Relaxed structures from a DFT study of cyclo[CCH(O)CH2CH2CCHCH2CH] adsorbed on Rh(211)

They can include metastable forms and reference structures, such as a clean host or a free molecule. Learned potentials proposed many of the starting structures, and made any amorphous part.

A slab (C8H9ORh72), relaxed in rev-vdW-DF2 with the first 36 atoms held:
90
Lattice="10.4379 0 0 -2.0876 10.227 0 0 0 25" pbc="T T F"
Rh 9.394 0.852 6
Rh 7.307 2.557 6
Rh 5.219 4.261 6
Rh 3.131 5.966 6
Rh 1.044 7.67 6
Rh -1.044 9.375 6
Rh 3.479 0 6.778
Rh 1.392 1.704 6.778
Rh -0.696 3.409 6.778
Rh 7.654 5.114 6.778
Rh 5.567 6.818 6.778
Rh 3.479 8.523 6.778
Rh 5.915 0.852 7.556
Rh 3.827 2.557 7.556
Rh 1.74 4.261 7.556
Rh -0.348 5.966 7.556
Rh 8.002 7.67 7.556
Rh 5.915 9.375 7.556
Rh 0 0 8.334
Rh 8.35 1.704 8.334
Rh 6.263 3.409 8.334
Rh 4.175 5.114 8.334
Rh 2.088 6.818 8.334
Rh 0 8.523 8.334
Rh 2.436 0.852 9.112
Rh 0.348 2.557 9.112
Rh 8.698 4.261 9.112
Rh 6.611 5.966 9.112
Rh 4.523 7.67 9.112
Rh 2.436 9.375 9.112
Rh 6.959 0 9.89
Rh 4.871 1.704 9.89
Rh 2.783 3.409 9.89
Rh 0.696 5.114 9.89
Rh -1.392 6.818 9.89
Rh 6.959 8.523 9.89
Rh 9.381 0.845 10.642
Rh 7.295 2.555 10.649
Rh 5.213 4.257 10.656
Rh 3.121 5.951 10.66
Rh 1.034 7.657 10.661
Rh -1.042 9.361 10.657
Rh 1.39 1.67 11.426
Rh 9.726 3.39 11.396
Rh 7.643 5.103 11.394
Rh 5.549 6.802 11.399
Rh 3.457 8.496 11.402
Rh 1.373 10.201 11.421
Rh 5.898 0.844 12.165
Rh 3.817 2.558 12.185
Rh 1.742 4.26 12.18
Rh -0.363 5.991 12.208
Rh 8.003 7.673 12.17
Rh 5.92 9.367 12.189
Rh 10.401 0.018 12.968
Rh 8.325 1.708 13.02
Rh 6.262 3.421 13.024
Rh 2.09 6.806 13.016
Rh 4.163 5.107 13.052
Rh -0.007 8.523 13.191
Rh 0.297 2.571 13.675
Rh 8.675 4.263 13.698
Rh 6.58 5.937 13.695
Rh 4.533 7.666 13.697
Rh 2.473 9.359 13.757
Rh 2.378 0.818 13.896
Rh 4.913 1.698 14.434
Rh 0.655 5.068 14.42
Rh 4.875 10.197 14.414
Rh 2.697 3.331 14.507
Rh 9.024 6.742 14.483
Rh 6.927 8.527 14.451
C 0.129 9.341 15.079
H 10.24 0.607 15.558
C 1.504 9.121 15.593
C 2.523 1.699 15.766
O 8.453 8.246 15.805
H 1.679 8.074 15.902
C -0.99 9.234 16.132
C 3.887 1.341 16.201
C 0.416 0.343 16.443
C 1.984 10.116 16.648
C 1.375 1.508 16.756
H 0.766 2.428 16.798
H 4.341 2.066 16.906
H 3.04 9.922 16.897
H -0.518 8.849 17.06
H 10.161 0.198 17.289
H 1.412 9.949 17.593
H 1.81 1.369 17.764

A slab (C8H9ORh72), relaxed in rev-vdW-DF2 with the first 36 atoms held:
90
Lattice="10.4379 0 0 -2.0876 10.227 0 0 0 25" pbc="T T F"
Rh 9.394 0.852 6
Rh 7.307 2.557 6
Rh 5.219 4.261 6
Rh 3.131 5.966 6
Rh 1.044 7.67 6
Rh -1.044 9.375 6
Rh 3.479 0 6.778
Rh 1.392 1.704 6.778
Rh -0.696 3.409 6.778
Rh 7.654 5.114 6.778
Rh 5.567 6.818 6.778
Rh 3.479 8.523 6.778
Rh 5.915 0.852 7.556
Rh 3.827 2.557 7.556
Rh 1.74 4.261 7.556
Rh -0.348 5.966 7.556
Rh 8.002 7.67 7.556
Rh 5.915 9.375 7.556
Rh 0 0 8.334
Rh 8.35 1.704 8.334
Rh 6.263 3.409 8.334
Rh 4.175 5.114 8.334
Rh 2.088 6.818 8.334
Rh 0 8.523 8.334
Rh 2.436 0.852 9.112
Rh 0.348 2.557 9.112
Rh 8.698 4.261 9.112
Rh 6.611 5.966 9.112
Rh 4.523 7.67 9.112
Rh 2.436 9.375 9.112
Rh 6.959 0 9.89
Rh 4.871 1.704 9.89
Rh 2.783 3.409 9.89
Rh 0.696 5.114 9.89
Rh -1.392 6.818 9.89
Rh 6.959 8.523 9.89
Rh 9.39 0.853 10.649
Rh -1.053 9.374 10.642
Rh 7.295 2.545 10.658
Rh 5.21 4.253 10.655
Rh 3.121 5.951 10.683
Rh 1.037 7.648 10.676
Rh 1.38 1.693 11.391
Rh 9.721 3.396 11.393
Rh 7.627 5.089 11.405
Rh 5.551 6.795 11.412
Rh 3.473 8.484 11.428
Rh 1.378 10.201 11.394
Rh 5.92 0.851 12.174
Rh 3.829 2.569 12.178
Rh 1.742 4.25 12.179
Rh -0.367 5.966 12.17
Rh 7.981 7.658 12.165
Rh 5.914 9.387 12.169
Rh 10.432 0.002 13.008
Rh 8.346 1.708 13.029
Rh 6.247 3.405 13.012
Rh -0.028 8.534 13.016
Rh 2.081 6.863 13.085
Rh 4.168 5.131 13.185
Rh 2.407 0.84 13.687
Rh 0.323 2.537 13.696
Rh 8.688 4.26 13.699
Rh 2.397 9.423 13.69
Rh 6.632 5.939 13.775
Rh 4.512 7.689 13.866
Rh 4.832 1.687 14.414
Rh 2.719 3.288 14.436
Rh 0.613 4.991 14.433
Rh 9.031 6.791 14.413
Rh 7.005 8.526 14.433
Rh 4.825 10.196 14.482
C 4.281 6.018 15.048
O 1.866 6.433 15.16
C 5.615 5.735 15.622
C 4.657 8.586 15.741
H 5.753 4.684 15.932
C 3.033 6.067 15.912
H 2.546 8.91 16.115
C 5.991 8.184 16.219
H 2.875 5.045 16.337
C 6.202 6.724 16.629
C 3.435 8.495 16.632
H 7.281 6.522 16.749
H 6.452 8.896 16.931
C 3.113 7.058 17.084
H 3.601 9.126 17.526
H 5.763 6.546 17.636
H 2.129 7.051 17.58
H 3.847 6.695 17.817

A slab (C8H9ORh72), relaxed in rev-vdW-DF2 with the first 36 atoms held:
90
Lattice="10.4379 0 0 -2.0876 10.227 0 0 0 25" pbc="T T F"
Rh 9.394 0.852 6
Rh 7.307 2.557 6
Rh 5.219 4.261 6
Rh 3.131 5.966 6
Rh 1.044 7.67 6
Rh -1.044 9.375 6
Rh 3.479 0 6.778
Rh 1.392 1.704 6.778
Rh -0.696 3.409 6.778
Rh 7.654 5.114 6.778
Rh 5.567 6.818 6.778
Rh 3.479 8.523 6.778
Rh 5.915 0.852 7.556
Rh 3.827 2.557 7.556
Rh 1.74 4.261 7.556
Rh -0.348 5.966 7.556
Rh 8.002 7.67 7.556
Rh 5.915 9.375 7.556
Rh 0 0 8.334
Rh 8.35 1.704 8.334
Rh 6.263 3.409 8.334
Rh 4.175 5.114 8.334
Rh 2.088 6.818 8.334
Rh 0 8.523 8.334
Rh 2.436 0.852 9.112
Rh 0.348 2.557 9.112
Rh 8.698 4.261 9.112
Rh 6.611 5.966 9.112
Rh 4.523 7.67 9.112
Rh 2.436 9.375 9.112
Rh 6.959 0 9.89
Rh 4.871 1.704 9.89
Rh 2.783 3.409 9.89
Rh 0.696 5.114 9.89
Rh -1.392 6.818 9.89
Rh 6.959 8.523 9.89
Rh 1.044 7.658 10.65
Rh -1.049 9.361 10.641
Rh 9.379 0.852 10.66
Rh 7.293 2.545 10.66
Rh 5.208 4.249 10.659
Rh 3.129 5.958 10.658
Rh 1.358 1.694 11.426
Rh 9.718 3.389 11.412
Rh 7.635 5.088 11.4
Rh 5.558 6.799 11.398
Rh 3.471 8.507 11.396
Rh 1.374 10.206 11.402
Rh 5.942 0.842 12.208
Rh 3.825 2.559 12.18
Rh 1.74 4.251 12.186
Rh -0.338 5.948 12.171
Rh 7.997 7.674 12.187
Rh 5.92 9.374 12.171
Rh 6.248 3.413 13.016
Rh 4.177 5.106 13.048
Rh 2.098 6.814 13.03
Rh 0.009 8.495 13.017
Rh -2.066 10.194 12.97
Rh 8.331 1.708 13.193
Rh 2.453 0.794 13.684
Rh 8.688 4.314 13.742
Rh 6.611 5.984 13.695
Rh 4.508 7.632 13.695
Rh 2.445 9.349 13.7
Rh 0.303 2.481 13.873
Rh 4.84 1.652 14.418
Rh 9.03 6.821 14.417
Rh 2.721 3.296 14.483
Rh 0.692 5.125 14.463
Rh 7.018 8.509 14.458
Rh 4.801 10.168 14.477
C 9.084 2.04 15.079
C 8.662 3.371 15.592
C 1.167 2.709 15.709
H 1.722 0.628 15.819
O 6.41 9.937 15.787
H 7.603 3.381 15.912
C 9.047 0.978 16.184
C 0.613 3.972 16.227
C 1.248 1.401 16.47
C 9.576 3.987 16.649
H 8.277 1.349 16.891
H 1.269 4.498 16.946
H 9.257 5.02 16.867
C -0.087 0.832 17.019
H 8.398 9.981 17.209
H 1.94 1.521 17.326
H 9.458 3.428 17.607
H 10.16 1.295 17.999

A slab (C8H9ORh72), relaxed in rev-vdW-DF2 with the first 36 atoms held:
90
Lattice="10.4379 0 0 -2.0876 10.227 0 0 0 25" pbc="T T F"
Rh 9.394 0.852 6
Rh 7.307 2.557 6
Rh 5.219 4.261 6
Rh 3.131 5.966 6
Rh 1.044 7.67 6
Rh -1.044 9.375 6
Rh 3.479 0 6.778
Rh 1.392 1.704 6.778
Rh -0.696 3.409 6.778
Rh 7.654 5.114 6.778
Rh 5.567 6.818 6.778
Rh 3.479 8.523 6.778
Rh 5.915 0.852 7.556
Rh 3.827 2.557 7.556
Rh 1.74 4.261 7.556
Rh -0.348 5.966 7.556
Rh 8.002 7.67 7.556
Rh 5.915 9.375 7.556
Rh 0 0 8.334
Rh 8.35 1.704 8.334
Rh 6.263 3.409 8.334
Rh 4.175 5.114 8.334
Rh 2.088 6.818 8.334
Rh 0 8.523 8.334
Rh 2.436 0.852 9.112
Rh 0.348 2.557 9.112
Rh 8.698 4.261 9.112
Rh 6.611 5.966 9.112
Rh 4.523 7.67 9.112
Rh 2.436 9.375 9.112
Rh 6.959 0 9.89
Rh 4.871 1.704 9.89
Rh 2.783 3.409 9.89
Rh 0.696 5.114 9.89
Rh -1.392 6.818 9.89
Rh 6.959 8.523 9.89
Rh -1.041 9.373 10.649
Rh 9.381 0.839 10.653
Rh 7.296 2.544 10.661
Rh 5.208 4.253 10.667
Rh 3.125 5.957 10.659
Rh 1.038 7.664 10.653
Rh 1.369 1.689 11.399
Rh 9.716 3.387 11.408
Rh 7.633 5.085 11.419
Rh 5.554 6.788 11.412
Rh 3.473 8.5 11.398
Rh 1.382 10.221 11.384
Rh 5.917 0.846 12.174
Rh 3.82 2.561 12.182
Rh 1.755 4.265 12.176
Rh -0.352 5.962 12.162
Rh 8.006 7.672 12.175
Rh 5.937 9.355 12.201
Rh 8.354 1.7 13.013
Rh 2.092 6.809 13.028
Rh 0.009 8.52 13.023
Rh 8.342 10.207 13.025
Rh 6.272 3.382 13.12
Rh 4.195 5.111 13.202
Rh 2.397 0.815 13.696
Rh 0.329 2.534 13.689
Rh 4.492 7.709 13.696
Rh 2.411 9.377 13.688
Rh 8.731 4.235 13.791
Rh 6.621 5.958 13.851
Rh 4.79 1.605 14.443
Rh 2.665 3.313 14.43
Rh 0.702 5.071 14.41
Rh 9.05 6.776 14.428
Rh 4.819 10.209 14.412
Rh 6.931 8.562 14.475
C 5.214 4.99 15
C 5.761 3.616 15.179
C 7.683 5.854 15.634
H 4.873 2.996 15.668
C 8.076 4.446 15.802
H 4.248 6.739 15.834
H 7.384 2.402 15.94
C 6.983 3.421 16.08
C 4.699 5.786 16.189
O 6.872 8.05 16.344
H 8.95 4.297 16.462
H 3.864 5.228 16.657
C 7.077 6.705 16.735
H 6.674 3.478 17.145
C 5.755 6.104 17.267
H 7.793 6.718 17.588
H 5.989 5.203 17.855
H 5.329 6.838 17.97

A slab (C8H9ORh72), relaxed in rev-vdW-DF2 with the first 36 atoms held:
90
Lattice="10.4379 0 0 -2.0876 10.227 0 0 0 25" pbc="T T F"
Rh 9.394 0.852 6
Rh 7.307 2.557 6
Rh 5.219 4.261 6
Rh 3.131 5.966 6
Rh 1.044 7.67 6
Rh -1.044 9.375 6
Rh 3.479 0 6.778
Rh 1.392 1.704 6.778
Rh -0.696 3.409 6.778
Rh 7.654 5.114 6.778
Rh 5.567 6.818 6.778
Rh 3.479 8.523 6.778
Rh 5.915 0.852 7.556
Rh 3.827 2.557 7.556
Rh 1.74 4.261 7.556
Rh -0.348 5.966 7.556
Rh 8.002 7.67 7.556
Rh 5.915 9.375 7.556
Rh 0 0 8.334
Rh 8.35 1.704 8.334
Rh 6.263 3.409 8.334
Rh 4.175 5.114 8.334
Rh 2.088 6.818 8.334
Rh 0 8.523 8.334
Rh 2.436 0.852 9.112
Rh 0.348 2.557 9.112
Rh 8.698 4.261 9.112
Rh 6.611 5.966 9.112
Rh 4.523 7.67 9.112
Rh 2.436 9.375 9.112
Rh 6.959 0 9.89
Rh 4.871 1.704 9.89
Rh 2.783 3.409 9.89
Rh 0.696 5.114 9.89
Rh -1.392 6.818 9.89
Rh 6.959 8.523 9.89
Rh 9.384 0.838 10.658
Rh 7.3 2.542 10.651
Rh 5.218 4.25 10.656
Rh 3.118 5.955 10.651
Rh 1.031 7.668 10.652
Rh -1.047 9.374 10.653
Rh 1.373 1.69 11.396
Rh 9.718 3.383 11.405
Rh 7.641 5.088 11.41
Rh 5.568 6.791 11.421
Rh 3.462 8.505 11.399
Rh 1.378 10.217 11.395
Rh 5.897 0.879 12.204
Rh 3.825 2.561 12.175
Rh 1.734 4.249 12.195
Rh -0.369 5.952 12.171
Rh 8.003 7.681 12.177
Rh 5.917 9.375 12.181
Rh 8.349 1.694 13.015
Rh 4.129 5.144 12.983
Rh 2.055 6.823 13.028
Rh -0.004 8.533 13.026
Rh 8.34 10.223 13.044
Rh 6.254 3.426 13.13
Rh 2.402 0.819 13.694
Rh 0.336 2.544 13.696
Rh 4.47 7.702 13.684
Rh 2.412 9.386 13.699
Rh 8.716 4.23 13.776
Rh 6.593 5.975 13.85
Rh 0.69 5.075 14.42
Rh -1.352 6.804 14.445
Rh 4.832 10.201 14.417
Rh 4.856 1.658 14.485
Rh 2.702 3.335 14.471
Rh 6.888 8.466 14.502
C 6.347 4.281 14.988
H 4.358 5.062 15.043
C 7.656 3.986 15.603
C 5.017 4.414 15.712
C 6.703 6.835 15.752
H 7.794 2.932 15.898
O 4.322 3.166 15.851
C 8.041 6.428 16.214
H 4.609 7.178 16.182
C 8.223 4.966 16.63
C 5.485 6.691 16.658
H 9.295 4.752 16.783
H 8.509 7.136 16.927
C 5.083 5.231 16.997
H 4.078 5.239 17.449
H 7.746 4.797 17.62
H 5.679 7.247 17.595
H 5.766 4.765 17.722
